Relaxed structures: P-3m1 SnSe2(0001) on Fd-3m Si(111)

1 cell of SnSe2(0001) on 1 of Si(111), with [1-210] along [10-1]; the film is strained by +0.1% and +0.1% in the plane and −0.2% along its normal. The learned potential PET-MAD placed the film on the substrate, for up to three pairs of terminations. DFT then relaxed up to 6 Å on each side of the interface, with the rest of the substrate held and the rest of the film rigid, and the same atoms of each slab alone.

The interface (1 H, 8 Se, 16 Si and 4 Sn atoms), relaxed in r2SCAN+rVV10:
29
Lattice="3.8403 0 0 -1.9202 3.3258 0 0 0 61.44" pbc="T T F"
H 0.012 0.006 6.634
Si 0.009 0.004 8.128
Si 1.928 1.111 8.884
Si 1.929 1.112 11.233
Si 0.01 2.22 12.013
Si 0 2.217 14.36
Si 0 0 15.143
Si 0 0 17.495
Si 1.92 1.109 18.279
Si 1.92 1.109 20.631
Si 0 2.217 21.415
Si 0 2.217 23.766
Si 0 0 24.55
Si 3.835 0.003 26.901
Si 1.914 1.111 27.683
Si 1.907 1.112 30.039
Si -0.015 2.221 30.794
Se -0.01 2.219 33.098
Sn 1.9 1.116 34.91
Se 3.819 0.008 36.463
Se -0.005 2.207 39.446
Sn 1.915 1.098 41.019
Se 1.915 3.315 42.593
Se -0.005 2.207 45.657
Sn 1.915 1.098 47.23
Se 1.915 3.315 48.803
Se -0.005 2.212 51.833
Sn 1.916 1.107 53.405
Se 1.914 3.324 54.971

The strained slab of P-3m1 SnSe2(0001) alone (8 Se and 4 Sn atoms), relaxed in r2SCAN+rVV10:
12
Lattice="3.8403 0 0 -1.9202 3.3258 0 0 0 35.84" pbc="T T F"
Se -0.032 2.23 7.074
Sn 1.888 1.119 8.64
Se 3.805 0.01 10.212
Se -0.04 2.224 13.242
Sn 1.88 1.115 14.815
Se 3.8 0.007 16.388
Se -0.04 2.224 19.452
Sn 1.88 1.115 21.025
Se 3.8 0.007 22.598
Se -0.04 2.23 25.628
Sn 1.881 1.124 27.2
Se 3.799 0.016 28.766
